Relaxed point defects in HgAgRu2O7 (Imma)

Each is one defect in a periodic cell, named by the atoms that it adds and removes. Nearby atoms may have rearranged, and its site needn't be the most stable one. Unless it was free, the lattice is the bulk crystal's, which may come from another functional.

One O vacancy (Ag8Hg8O55Ru16), relaxed in r2SCAN:
87
Lattice="7.2074 -7.1458 0 7.2074 7.1458 0 0 0 10.1633" pbc="T T T"
Ru 3.615 -3.572 0.011
Ru 10.798 -3.582 0.014
Ru 3.593 -0.001 0.011
Ru 10.824 0.009 0.014
O 3.575 1.789 0.672
O 10.841 1.784 0.673
O 5.099 -3.25 1.263
O 9.332 -3.241 1.27
O 4.945 -0.428 1.287
O 9.411 -0.371 1.291
O 2.109 -0.323 1.263
O 12.291 -0.332 1.27
O 7.208 1.787 1.29
O 5.004 3.944 1.291
O 9.47 4.001 1.287
O 7.212 -1.836 1.806
O 7.203 5.409 1.806
Ag 5.483 -5.352 2.511
Ag 8.932 -5.366 2.511
Ru 5.411 -1.787 2.542
Ru 9.003 -1.787 2.543
Ru 5.412 5.36 2.543
Ru 9.004 5.36 2.542
Ag 5.424 1.811 2.576
Ag 8.991 1.762 2.576
O 10.811 -1.786 3.099
O 3.604 -1.786 3.156
O 5.793 -3.212 3.804
O 8.567 -3.157 3.807
O 1.415 -0.361 3.804
O 5.891 -0.426 3.772
O 8.607 -0.394 3.803
O 13.055 -0.416 3.807
O 5.808 3.967 3.803
O 8.524 3.999 3.772
O 3.719 1.793 3.918
O 10.695 1.78 3.918
O 7.208 -5.359 4.313
O 7.208 1.786 4.448
Ru 7.208 -7.136 5.087
Ru 7.207 -3.583 5.087
Hg 3.601 0.008 5.092
Ru 7.198 -0.003 5.093
Hg 10.791 0.001 5.1
Hg 3.624 3.572 5.1
Ru 7.217 3.576 5.093
Hg 10.814 3.566 5.092
O 7.194 -1.79 5.709
O 7.221 5.363 5.71
O 3.604 -1.786 6.321
O 10.811 -1.786 6.329
O 8.492 -4.054 6.393
O 5.807 -3.953 6.383
O 1.401 0.38 6.383
O 5.847 0.413 6.382
O 8.616 0.368 6.374
O 13.13 0.481 6.393
O 5.799 3.204 6.373
O 8.568 3.16 6.382
O 3.589 1.809 7.029
O 10.826 1.764 7.029
Ag 5.403 -1.772 7.599
Ag 9.002 -1.73 7.613
Ru 5.399 1.785 7.635
Ru 9.016 1.788 7.635
Ag 5.413 5.303 7.613
Ag 9.012 5.345 7.6
Ru 5.413 -5.352 7.652
Ru 1.794 1.779 7.652
O 7.207 1.787 8.29
O 7.207 -5.359 8.505
O 7.195 -1.625 8.774
O 7.22 5.198 8.774
O 5.066 -3.93 8.913
O 9.387 -3.948 8.906
O 2.142 0.357 8.913
O 4.939 0.437 8.892
O 9.423 0.377 8.901
O 12.235 0.375 8.906
O 9.476 3.136 8.892
O 4.992 3.197 8.901
O 3.604 -1.786 9.549
O 10.811 -1.786 9.61
Hg 7.2 -3.534 10.156
Hg 7.21 0.027 10.157
Hg 7.205 3.546 10.157
Hg 7.215 7.107 10.156
